Relaxed structures from a DFT study of F on O's site in amorphous In-Zn oxide (In:Zn = 5:1)

They can include metastable forms and reference structures, such as a clean host or a free molecule. Learned potentials proposed many of the starting structures, and made any amorphous part.

A periodic cell (FIn60O101Zn12, charge +1), relaxed in r2SCAN:
174
Lattice="13.3101 0 0 0 13.3101 0 0 0 13.3101" pbc="T T T"
O 1.932 4.726 0.044
O 12.552 5.474 0.003
O 4.342 7.213 0.032
O 10.967 9.479 0.005
O 12.083 12.636 0.131
In 2.605 8.705 0.244
In 12.766 10.497 0.382
O 6.657 0.337 0.495
In 9.848 2.499 0.534
O 2.933 12.627 0.485
In 5.646 2.239 0.55
In 7.936 5.125 0.78
Zn 11.163 6.748 0.775
In 5.81 8.577 0.842
O 8.012 8.76 0.811
O 0.31 1.89 0.87
O 9.656 11.969 0.933
O 3.525 2.265 0.984
In 0.004 3.913 1.114
In 3.591 5.558 1.213
O 7.722 3.101 1.311
O 1.202 9.99 1.373
In 2.019 0.918 1.478
O 4.054 9.566 1.56
In 9.546 10.063 1.692
O 9.493 6.072 1.838
O 11.252 3.451 1.945
In 8.056 13.036 1.868
O 6.636 6.188 2.01
O 9.873 1.052 2.143
O 2.568 7.296 2.149
In 3.025 11.303 2.078
In 11.356 12.793 2.084
O 11.868 10.769 2.371
O 12.036 6.746 2.611
O 7.782 11.133 2.636
O 5.495 1.933 2.738
O 1.295 12.46 2.713
O 0.963 4.663 2.788
In 8.075 7.591 2.773
O 4.183 4.847 3.048
O 6.097 8.661 2.991
In 0.804 6.747 3.145
O 9.728 8.743 3.222
In 10.736 5.031 3.267
In 7.497 2.735 3.356
In 0.385 10.424 3.436
O 1.977 1.859 3.474
In 3.82 2.913 3.549
In 3.918 8.459 3.54
O 4.532 11.913 3.499
O 12.158 0.414 3.759
O 7.622 0.691 3.768
In 10.908 2.107 3.795
In 5.973 5.629 3.921
O 2.444 10.018 3.87
In 6.374 10.567 4.011
In 5.478 0.319 4.136
O 9.301 3.502 4.146
In 11.306 8.019 4.335
O 0.018 8.521 4.319
In 0.821 0.143 4.484
In 0.815 3.502 4.512
O 12.081 3.792 4.609
O 6.381 3.789 4.723
O 7.598 6.827 4.702
O 4.699 6.946 4.942
O 1.745 6.44 4.997
O 9.714 11.79 5.024
O 10.669 6.095 5.075
O 13.176 11.53 5.246
O 4.786 9.668 5.265
O 4.571 1.722 5.418
In 3.359 11.19 5.423
O 2.704 3.675 5.462
O 6.435 12.306 5.454
In 8.382 0.012 5.681
O 10.311 1.174 5.651
O 2.459 13.017 5.667
Zn 6.186 8.039 5.795
O 0.477 1.838 5.903
O 7.278 9.719 5.858
In 11.438 12.559 5.856
O 10.129 8.511 6.035
Zn 9.156 3.155 6.134
In 3.434 5.574 6.056
In 1.481 8.071 6.213
Zn 11.775 5.006 6.321
In 8.952 6.633 6.331
In 2.622 1.674 6.372
In 9.206 10.333 6.421
In 5.907 2.885 6.615
O 7.751 1.816 6.669
O 1.969 10.072 6.699
Zn 11.96 1.915 6.931
Zn 13.277 10.419 6.99
O 8.213 4.722 7.121
O 10.827 3.468 7.197
O 5.05 4.688 7.174
O 12.968 8.286 7.214
In 6.251 11.029 7.195
O 2.934 7.043 7.403
O 7.145 7.338 7.435
O 11.336 10.787 7.455
O 4.337 11.824 7.51
O 8.208 12.008 7.489
O 13.254 5.098 7.573
O 12.048 0.139 7.669
O 10.56 6.472 7.943
In 10.984 8.622 8.023
O 3.105 1.416 8.301
In 6.485 5.568 8.464
O 9.085 9.473 8.475
In 2.563 10.921 8.539
Zn 7.758 1.402 8.625
O 5.812 1.767 8.613
In 9.693 4.631 8.685
In 13.18 6.792 8.79
In 4.621 0.047 8.957
O 0.467 10.888 8.98
Zn 12.82 3.987 9.074
O 6.609 10.387 9.245
In 12 12.052 9.235
F 0.279 2.235 9.305
In 3.511 7.516 9.34
In 7.346 8.411 9.256
O 3.891 9.571 9.315
O 1.447 7.891 9.542
O 8.624 2.893 9.624
In 8.581 11.38 9.553
O 8.29 5.714 9.85
O 5.631 7.185 9.798
O 8.547 0.201 9.895
O 12.034 8.408 9.92
In 2.015 1.305 10.015
O 11.106 3.737 9.98
O 2.83 12.501 9.951
O 5.797 4.465 10.149
Zn 5.045 2.709 10.229
O 13.143 5.424 10.482
O 10.6 10.977 10.513
In 10.158 1.825 10.615
In 0.633 9.324 10.692
O 5.558 12.594 10.677
O 11.548 0.243 10.753
O 3.155 6.116 10.886
In 4.939 10.533 10.863
O 3.313 2.575 10.951
O 8.55 8.601 11.028
In 7.595 3.953 11.154
In 10.623 8.856 11.365
Zn 8.61 6.716 11.527
In 7.211 0.203 11.744
O 1.261 0.572 11.743
In 5.079 5.929 11.666
O 8.252 11.563 11.748
O 6.403 2.231 11.768
In 11.326 4.827 11.764
O 0.225 10.973 11.816
In 1.267 6.064 11.852
O 3.035 10.126 11.92
In 2.128 11.99 11.984
O 10.461 6.801 12.17
In 10.244 12.321 12.196
O 7.1 5.851 12.347
O 5.947 9.503 12.298
O 9.275 0.979 12.414
In 12.752 1.046 12.435
O 11.484 2.67 12.392
Zn 7.809 9.822 12.418
O 9.253 4.152 12.549
O 0.953 8.026 12.452
Zn 3.132 3.3 12.668
O 4.831 4.336 13.203

A periodic cell (FIn60O101Zn12, charge +1), relaxed in HSE06:
174
Lattice="13.3101 0 0 0 13.3101 0 0 0 13.3101" pbc="T T T"
O 12.525 5.429 0.02
O 4.359 7.237 0.05
O 1.944 4.755 0.054
O 12.063 12.654 0.131
In 2.595 8.726 0.252
In 12.75 10.524 0.388
O 6.672 0.333 0.49
In 5.653 2.217 0.55
In 9.851 2.484 0.537
O 2.887 12.619 0.482
O 0.379 1.925 0.805
In 7.936 5.103 0.788
Zn 11.146 6.669 0.8
In 5.789 8.637 0.843
O 7.986 8.773 0.812
O 3.562 2.213 0.893
O 9.643 11.975 0.951
In 0.019 3.915 1.133
In 3.609 5.579 1.211
O 7.707 3.091 1.322
O 1.175 9.99 1.372
In 2.047 0.936 1.481
O 4.028 9.582 1.572
In 9.505 10.07 1.676
O 9.491 6.031 1.852
In 8.046 13.034 1.876
O 11.259 3.427 1.957
O 6.667 6.152 2.039
O 9.86 1.049 2.144
In 3.008 11.316 2.084
In 11.338 12.794 2.082
O 2.565 7.297 2.166
O 11.876 10.789 2.366
O 12.04 6.708 2.632
O 7.762 11.139 2.649
O 5.473 1.923 2.749
O 1.31 12.481 2.712
O 0.939 4.673 2.815
In 8.062 7.581 2.761
O 4.194 4.843 3.033
O 6.082 8.659 2.977
In 0.807 6.754 3.173
O 9.732 8.717 3.161
In 10.744 5.002 3.282
In 7.489 2.725 3.356
In 0.372 10.415 3.434
O 2.02 1.885 3.458
In 3.901 8.46 3.541
O 4.533 11.92 3.491
In 3.855 2.936 3.611
O 12.178 0.438 3.708
O 7.609 0.69 3.769
In 10.905 2.091 3.795
In 5.975 5.629 3.927
O 2.424 10.029 3.866
In 6.348 10.569 4.008
In 5.466 0.318 4.142
O 9.298 3.473 4.146
In 11.283 8 4.309
O 13.29 8.521 4.303
In 0.816 0.132 4.475
In 0.821 3.469 4.497
O 12.091 3.767 4.623
O 6.367 3.781 4.71
O 7.6 6.837 4.702
O 4.705 6.937 4.942
O 1.789 6.503 5.005
O 10.659 6.084 5.071
O 9.705 11.778 5.053
O 4.76 9.665 5.225
O 13.171 11.544 5.237
O 4.576 1.729 5.431
In 3.345 11.182 5.412
O 6.431 12.312 5.449
O 2.694 3.687 5.479
O 10.327 1.137 5.638
O 2.477 13.019 5.626
In 8.379 0.008 5.675
Zn 6.195 8.033 5.788
O 0.498 1.815 5.879
O 7.244 9.735 5.868
In 11.429 12.522 5.882
O 10.123 8.514 6.012
Zn 9.152 3.157 6.137
In 3.445 5.582 6.072
Zn 11.768 4.996 6.331
In 8.949 6.626 6.331
In 1.498 8.07 6.266
In 2.623 1.659 6.365
In 9.181 10.317 6.421
In 5.916 2.887 6.618
O 7.75 1.809 6.667
O 1.977 10.074 6.713
Zn 11.947 1.89 6.914
Zn 13.285 10.422 7.003
O 8.215 4.72 7.13
O 10.821 3.455 7.202
O 5.074 4.689 7.173
O 12.981 8.287 7.234
In 6.261 11.061 7.201
O 2.95 7.033 7.43
O 7.154 7.332 7.442
O 11.348 10.775 7.454
O 4.346 11.819 7.518
O 8.209 12.009 7.483
O 13.224 5.14 7.605
O 12.043 0.12 7.669
O 10.512 6.486 7.932
In 10.982 8.616 7.999
O 3.093 1.374 8.283
In 6.496 5.572 8.478
O 9.091 9.477 8.46
Zn 7.75 1.412 8.637
O 5.799 1.764 8.611
In 2.571 10.923 8.551
In 9.697 4.626 8.684
In 13.191 6.812 8.822
In 4.62 0.043 8.958
O 0.477 10.901 8.995
Zn 12.838 4.011 9.109
F 0.315 2.26 9.249
In 7.346 8.43 9.236
O 6.62 10.395 9.236
In 12.001 12.051 9.24
O 3.888 9.58 9.34
In 3.529 7.531 9.355
O 1.459 7.911 9.547
In 8.582 11.389 9.549
O 8.648 2.88 9.643
O 5.651 7.193 9.795
O 8.52 0.192 9.901
O 8.3 5.676 9.859
O 12.024 8.413 9.914
In 2.022 1.31 10.001
O 11.11 3.763 9.992
O 2.85 12.493 9.954
Zn 5.045 2.725 10.235
O 5.815 4.474 10.159
O 13.169 5.445 10.508
O 10.591 10.991 10.489
In 10.162 1.823 10.639
O 11.534 0.241 10.75
In 0.626 9.319 10.7
O 5.561 12.596 10.672
O 3.293 2.599 10.92
O 3.191 6.14 10.89
In 4.926 10.558 10.873
O 8.555 8.584 11.004
In 7.604 3.942 11.158
In 10.617 8.858 11.355
Zn 8.621 6.7 11.517
In 7.217 0.197 11.742
O 1.208 0.532 11.662
In 5.103 5.937 11.681
O 8.261 11.559 11.745
O 6.41 2.23 11.775
In 11.324 4.821 11.775
In 1.315 6.066 11.845
O 0.233 10.95 11.832
O 3.042 10.147 11.941
In 2.116 11.992 11.976
O 10.471 6.805 12.179
In 10.238 12.305 12.2
O 5.935 9.547 12.306
O 9.277 0.966 12.417
In 12.751 1.044 12.433
O 11.469 2.647 12.385
O 7.119 5.832 12.356
O 0.988 8.013 12.441
Zn 7.804 9.805 12.385
O 9.253 4.133 12.565
Zn 3.142 3.321 12.653
O 4.824 4.364 13.198
O 10.926 9.596 13.254

A periodic cell (FIn60O101Zn12, charge -1), relaxed in r2SCAN:
174
Lattice="13.3101 0 0 0 13.3101 0 0 0 13.3101" pbc="T T T"
O 4.397 7.236 0.02
O 12.133 12.687 0.052
O 2.048 4.839 0.199
In 2.557 8.662 0.234
In 12.747 10.54 0.345
O 2.759 12.601 0.367
O 6.636 0.343 0.502
In 5.618 2.247 0.522
In 9.842 2.494 0.515
Zn 11.177 6.693 0.729
In 7.93 5.116 0.761
In 5.788 8.697 0.77
O 7.976 8.796 0.755
O 3.492 2.226 0.93
O 9.691 12.004 0.912
O 0.202 1.741 0.966
In 0.062 3.817 1.032
O 7.72 3.092 1.29
In 3.723 5.593 1.252
O 1.154 9.964 1.349
In 2 0.902 1.492
O 4.013 9.595 1.499
In 9.546 10.09 1.646
O 9.485 6.076 1.812
In 8.079 13.056 1.842
O 11.251 3.447 1.927
In 2.972 11.312 2.006
In 11.428 12.872 2.002
O 9.871 1.062 2.136
O 6.637 6.119 2.05
O 2.595 7.306 2.169
O 11.869 10.822 2.338
O 12.03 6.748 2.57
O 7.782 11.148 2.607
O 5.463 1.968 2.73
In 8.045 7.599 2.722
O 1.284 12.463 2.703
O 0.896 4.618 2.774
O 6.083 8.685 2.922
O 4.177 4.855 3.122
In 0.801 6.705 3.101
In 10.752 5.029 3.237
O 9.712 8.746 3.164
In 7.48 2.746 3.329
In 0.361 10.418 3.418
O 4.518 11.937 3.42
O 1.966 1.865 3.463
In 3.915 8.488 3.506
In 3.794 2.914 3.594
O 12.154 0.433 3.736
O 7.605 0.704 3.743
In 10.896 2.112 3.795
O 2.43 10.052 3.809
In 5.996 5.628 3.979
In 6.37 10.588 3.986
In 5.455 0.331 4.103
O 9.282 3.508 4.125
In 11.287 8.021 4.297
O 0.01 8.501 4.28
In 0.796 0.151 4.475
In 0.794 3.496 4.519
O 12.061 3.794 4.612
O 6.4 3.775 4.747
O 7.596 6.884 4.696
O 4.695 6.967 4.938
O 10.661 6.105 5.048
O 1.699 6.374 4.975
O 9.706 11.793 5.026
O 4.765 9.677 5.18
O 13.165 11.533 5.234
O 4.538 1.71 5.423
In 3.344 11.199 5.379
O 6.42 12.326 5.415
O 2.682 3.645 5.494
O 10.309 1.156 5.643
O 2.459 13.027 5.609
In 8.38 0.035 5.658
Zn 6.162 8.075 5.806
O 0.46 1.832 5.897
O 7.226 9.764 5.87
In 11.429 12.549 5.895
In 3.434 5.554 6.014
O 10.121 8.541 6.002
Zn 9.089 3.197 6.111
In 1.437 8 6.204
Zn 11.769 5.007 6.318
In 8.953 6.666 6.33
In 2.59 1.635 6.439
In 9.17 10.345 6.411
In 5.869 2.866 6.626
O 1.972 10.005 6.613
O 7.728 1.824 6.664
Zn 11.925 1.939 6.957
Zn 13.291 10.414 6.985
O 10.762 3.477 7.131
O 8.21 4.762 7.125
O 5.059 4.702 7.154
O 12.938 8.28 7.179
In 6.233 11.127 7.215
O 2.917 6.987 7.377
O 7.126 7.365 7.434
O 11.35 10.811 7.453
O 4.296 11.849 7.472
O 8.201 12.049 7.465
O 13.186 5.098 7.614
O 12.059 0.166 7.689
O 10.517 6.515 7.925
In 10.979 8.663 8.012
O 2.854 1.279 8.401
O 9.064 9.496 8.449
In 6.522 5.561 8.457
In 2.622 10.741 8.47
Zn 7.691 1.408 8.632
O 5.727 1.764 8.579
In 9.752 4.628 8.672
In 13.137 6.8 8.806
O 0.536 10.892 8.921
In 4.431 0.099 9.073
Zn 13.099 3.844 9.146
In 7.29 8.461 9.246
O 4.013 9.429 9.22
O 6.614 10.448 9.239
In 3.508 7.424 9.326
In 12.112 12.067 9.279
O 1.463 7.933 9.433
In 8.604 11.42 9.532
O 8.627 2.904 9.592
O 8.329 5.684 9.848
O 5.651 7.137 9.807
O 8.571 0.232 9.857
In 1.596 2.141 9.897
O 11.199 3.684 9.907
O 12.044 8.428 9.891
O 3.158 12.015 10.049
O 5.809 4.449 10.132
Zn 5.053 2.692 10.261
O 13.127 5.464 10.466
O 10.609 10.988 10.471
In 10.15 1.817 10.583
O 5.644 12.683 10.636
O 11.533 0.253 10.726
In 0.775 9.27 10.764
In 4.813 10.639 10.782
O 3.134 6.063 10.9
O 3.34 2.506 10.975
O 8.542 8.598 11.001
In 7.618 3.961 11.136
O 1.117 0.483 11.167
In 10.639 8.876 11.333
Zn 8.646 6.71 11.505
In 7.232 0.219 11.743
In 11.374 4.763 11.716
In 5.085 5.903 11.659
O 0.11 10.945 11.727
O 8.292 11.587 11.729
O 6.429 2.254 11.768
O 2.807 10.01 11.848
In 2.005 12.029 11.819
In 1.232 5.927 11.913
F 0.743 3.17 12.036
O 10.501 6.793 12.137
In 10.285 12.351 12.163
In 12.884 1.147 12.316
O 7.112 5.876 12.335
O 5.877 9.684 12.255
Zn 7.773 9.853 12.334
O 9.235 0.974 12.4
O 11.404 2.614 12.368
O 9.257 4.17 12.536
O 0.922 7.913 12.466
Zn 3.05 3.325 12.658
O 4.869 4.32 13.221
O 12.57 5.41 13.296
O 10.941 9.52 13.283

A periodic cell (FIn60O101Zn12, charge -1), relaxed in HSE06:
174
Lattice="13.3101 0 0 0 13.3101 0 0 0 13.3101" pbc="T T T"
O 4.41 7.239 0.043
O 12.114 12.709 0.046
O 2.048 4.822 0.204
In 2.545 8.662 0.268
In 12.731 10.571 0.347
O 2.74 12.58 0.374
O 6.658 0.351 0.492
In 5.626 2.236 0.516
In 9.846 2.487 0.513
Zn 11.166 6.639 0.746
O 3.529 2.158 0.829
In 7.937 5.103 0.767
In 5.768 8.724 0.776
O 7.947 8.814 0.753
O 0.265 1.776 0.93
O 9.675 12.006 0.915
In 0.079 3.829 1.055
In 3.717 5.588 1.241
O 7.701 3.094 1.303
O 1.126 9.966 1.348
In 2.033 0.909 1.488
O 3.993 9.595 1.515
In 9.508 10.094 1.622
O 9.485 6.05 1.824
In 8.068 13.052 1.845
O 11.247 3.432 1.938
In 2.964 11.312 2.016
In 11.405 12.876 1.992
O 9.852 1.061 2.127
O 6.668 6.105 2.067
O 2.585 7.301 2.18
O 11.877 10.849 2.329
O 12.031 6.715 2.589
O 7.766 11.156 2.618
O 5.439 1.953 2.739
In 8.036 7.597 2.715
O 1.311 12.48 2.702
O 0.878 4.637 2.802
O 6.07 8.684 2.918
O 4.196 4.847 3.093
In 0.797 6.72 3.138
O 9.711 8.734 3.112
In 10.758 5.008 3.249
In 7.47 2.733 3.329
O 2.017 1.888 3.445
In 0.346 10.411 3.413
O 4.524 11.935 3.413
In 3.897 8.478 3.512
O 12.192 0.481 3.657
O 7.592 0.701 3.742
In 3.833 2.937 3.659
In 10.894 2.101 3.787
O 2.41 10.053 3.807
In 5.998 5.629 3.972
In 6.343 10.591 3.98
In 5.442 0.327 4.108
O 9.277 3.481 4.124
In 11.259 8.006 4.272
O 13.272 8.508 4.257
In 0.79 0.137 4.461
In 0.801 3.451 4.493
O 12.073 3.774 4.622
O 6.378 3.768 4.728
O 7.597 6.886 4.692
O 4.703 6.952 4.94
O 10.649 6.096 5.041
O 1.761 6.461 4.982
O 9.695 11.779 5.058
O 4.74 9.674 5.153
O 13.156 11.552 5.221
O 4.544 1.714 5.44
In 3.325 11.184 5.371
O 6.413 12.33 5.411
O 2.674 3.661 5.503
In 8.378 0.029 5.649
O 10.334 1.114 5.619
O 2.475 13.023 5.569
Zn 6.171 8.067 5.795
O 0.484 1.806 5.872
O 7.192 9.777 5.875
In 11.417 12.505 5.932
In 3.445 5.56 6.038
O 10.108 8.542 5.981
Zn 9.085 3.207 6.109
Zn 11.764 5.003 6.327
In 8.947 6.658 6.326
In 1.462 7.998 6.278
In 2.591 1.614 6.429
In 9.139 10.326 6.41
In 5.882 2.866 6.629
O 1.984 10.005 6.634
O 7.734 1.819 6.654
Zn 11.902 1.912 6.932
Zn 13.3 10.416 7.003
O 10.757 3.468 7.134
O 8.205 4.76 7.131
O 5.081 4.698 7.155
O 12.952 8.288 7.198
In 6.233 11.151 7.216
O 2.934 6.969 7.418
O 7.132 7.36 7.439
O 11.357 10.797 7.451
O 4.3 11.846 7.491
O 8.191 12.046 7.46
O 13.161 5.155 7.64
O 12.039 0.15 7.695
O 10.47 6.524 7.907
In 10.973 8.655 7.988
O 2.85 1.243 8.38
O 9.066 9.502 8.435
In 6.529 5.567 8.467
In 2.623 10.762 8.486
Zn 7.694 1.415 8.636
O 5.727 1.762 8.57
In 9.751 4.628 8.67
In 13.135 6.83 8.851
O 0.55 10.938 8.914
In 4.431 0.103 9.078
Zn 13.11 3.868 9.15
In 7.298 8.468 9.23
O 6.62 10.443 9.227
O 3.987 9.441 9.257
In 12.112 12.067 9.286
In 3.518 7.436 9.354
O 1.467 7.954 9.452
In 8.604 11.427 9.526
O 8.645 2.895 9.605
O 5.664 7.148 9.806
O 8.563 0.225 9.857
In 1.593 2.121 9.869
O 11.19 3.714 9.918
O 8.336 5.663 9.852
O 12.012 8.425 9.875
O 5.831 4.463 10.141
O 3.17 12.016 10.074
Zn 5.066 2.71 10.255
O 13.14 5.486 10.489
O 10.602 11.006 10.456
In 10.161 1.822 10.594
O 5.651 12.689 10.624
O 11.53 0.258 10.723
In 0.843 9.26 10.829
In 4.818 10.656 10.78
O 3.334 2.525 10.919
O 3.158 6.084 10.919
O 8.545 8.592 10.986
In 7.632 3.955 11.138
O 1.117 0.486 11.177
In 10.638 8.881 11.325
Zn 8.657 6.702 11.498
In 7.239 0.221 11.734
In 11.388 4.759 11.721
In 5.104 5.901 11.673
O 0.118 10.929 11.737
O 8.293 11.588 11.719
O 6.441 2.256 11.767
In 2 12.036 11.827
In 1.259 5.905 11.916
O 2.778 10.004 11.869
F 0.741 3.192 11.993
O 10.508 6.794 12.144
In 10.278 12.353 12.156
In 12.891 1.161 12.315
O 7.127 5.859 12.343
O 5.851 9.725 12.274
Zn 7.751 9.847 12.305
O 9.241 0.974 12.392
O 11.401 2.607 12.366
O 0.957 7.878 12.482
Zn 3.056 3.307 12.628
O 9.255 4.155 12.551
O 4.858 4.329 13.211
O 10.918 9.59 13.243
O 12.56 5.381 13.308

A periodic cell (In60O102Zn12), relaxed in r2SCAN:
174
Lattice="13.3101 0 0 0 13.3101 0 0 0 13.3101" pbc="T T T"
O 12.55 5.468 0.015
O 4.352 7.218 0.027
O 10.958 9.489 0.006
O 1.938 4.711 0.055
O 12.097 12.67 0.145
In 2.568 8.682 0.258
In 12.753 10.516 0.401
O 2.872 12.577 0.441
O 6.685 0.332 0.483
In 5.664 2.219 0.536
In 9.882 2.481 0.525
O 3.574 2.14 0.736
O 0.4 1.889 0.795
In 7.944 5.099 0.773
Zn 11.162 6.762 0.776
In 5.784 8.627 0.808
O 7.977 8.77 0.772
O 9.672 11.981 0.931
In 0.009 3.889 1.101
In 3.602 5.554 1.204
O 7.709 3.081 1.316
O 1.169 9.97 1.399
In 2.093 0.93 1.478
O 4.023 9.56 1.553
In 9.523 10.065 1.66
O 9.495 6.061 1.827
O 11.27 3.438 1.945
In 8.062 13.033 1.866
O 6.648 6.156 2.004
O 9.871 1.057 2.149
O 2.555 7.288 2.132
In 2.989 11.291 2.066
In 11.357 12.808 2.095
O 11.864 10.789 2.386
O 12.028 6.75 2.605
O 7.782 11.122 2.619
O 5.432 1.92 2.726
In 8.063 7.585 2.739
O 1.288 12.485 2.685
O 0.949 4.662 2.78
O 6.084 8.645 2.959
O 4.165 4.875 3.051
In 0.791 6.742 3.135
O 9.724 8.726 3.173
In 10.736 5.027 3.262
O 2.067 1.901 3.439
In 7.489 2.73 3.363
O 4.541 11.881 3.444
In 3.901 8.448 3.533
In 0.366 10.427 3.462
O 7.565 0.682 3.738
In 3.918 2.971 3.72
O 12.168 0.441 3.771
In 10.905 2.124 3.811
In 5.973 5.648 3.91
O 2.428 10.02 3.863
In 6.369 10.551 3.99
In 5.425 0.301 4.118
O 9.283 3.52 4.15
In 11.284 8.012 4.33
O 0 8.513 4.321
In 0.847 0.149 4.464
In 0.849 3.479 4.49
O 12.111 3.791 4.596
O 6.263 3.762 4.673
O 7.601 6.828 4.688
O 1.783 6.459 4.963
O 4.706 6.946 4.953
O 9.725 11.773 5.002
O 10.678 6.079 5.073
O 4.782 9.639 5.227
O 13.169 11.574 5.252
In 3.372 11.165 5.421
O 6.403 12.285 5.421
O 4.611 1.711 5.479
O 2.718 3.676 5.511
O 2.554 13.03 5.538
O 10.16 1.153 5.552
In 8.337 13.29 5.64
Zn 6.196 8.043 5.797
O 7.278 9.723 5.849
In 11.411 12.657 5.818
O 0.565 1.812 5.882
O 10.112 8.506 6.016
In 3.445 5.587 6.072
Zn 9.273 2.998 6.175
In 1.443 8.05 6.206
Zn 11.789 4.958 6.316
In 8.946 6.601 6.323
In 2.664 1.628 6.401
In 9.222 10.341 6.418
In 5.963 2.91 6.643
O 7.736 1.785 6.681
O 1.955 10.052 6.665
Zn 13.259 10.446 6.992
O 8.203 4.665 7.103
O 10.906 3.399 7.221
O 5.062 4.694 7.188
O 12.957 8.326 7.214
In 6.255 11.034 7.192
Zn 12.365 1.964 7.339
O 2.884 7.013 7.425
O 7.137 7.328 7.433
O 11.323 10.761 7.468
O 4.331 11.791 7.48
O 8.198 12.013 7.466
O 13.215 5.222 7.584
O 11.972 0.107 7.659
O 10.463 6.493 7.932
In 10.964 8.612 8.02
O 3.002 1.151 8.321
In 6.518 5.555 8.48
O 9.066 9.479 8.468
In 2.597 10.792 8.523
Zn 7.737 1.368 8.634
O 5.775 1.746 8.611
In 9.708 4.603 8.649
In 13.213 6.871 8.82
O 0.158 2.314 8.938
O 0.505 10.912 8.978
In 4.599 13.308 9.008
Zn 12.884 4.062 9.136
In 7.313 8.437 9.241
O 3.999 9.479 9.245
O 6.611 10.416 9.241
In 12.013 12.029 9.23
In 3.528 7.473 9.35
O 1.487 7.975 9.534
In 8.582 11.387 9.544
O 8.632 2.865 9.608
O 5.657 7.151 9.817
O 8.596 0.195 9.879
In 1.804 1.667 9.881
O 8.31 5.671 9.855
O 12.043 8.428 9.921
O 11.086 3.799 10.009
O 3.124 12.126 10.064
Zn 5.055 2.69 10.226
O 5.808 4.45 10.152
O 13.141 5.492 10.504
O 10.604 10.969 10.508
In 10.207 1.838 10.585
O 5.676 12.624 10.663
O 11.557 0.229 10.75
O 3.259 2.741 10.813
In 0.703 9.346 10.768
In 4.835 10.608 10.823
O 3.145 6.114 10.912
O 8.532 8.603 11.017
In 7.621 3.94 11.14
In 10.62 8.871 11.357
O 1.254 0.544 11.493
Zn 8.606 6.72 11.505
In 7.263 0.218 11.739
In 5.092 5.915 11.668
O 6.411 2.236 11.757
In 11.312 4.846 11.781
O 0.164 11.005 11.822
O 8.288 11.571 11.752
In 1.257 6.056 11.893
O 2.875 10.016 11.873
In 2.097 11.992 11.926
O 10.451 6.819 12.181
In 10.271 12.329 12.186
O 7.118 5.837 12.343
O 5.875 9.626 12.293
O 9.301 0.994 12.392
In 12.815 1.028 12.389
O 11.534 2.661 12.393
Zn 7.758 9.842 12.369
O 0.888 7.999 12.499
Zn 3.147 3.325 12.594
O 9.266 4.133 12.567
O 4.832 4.348 13.198
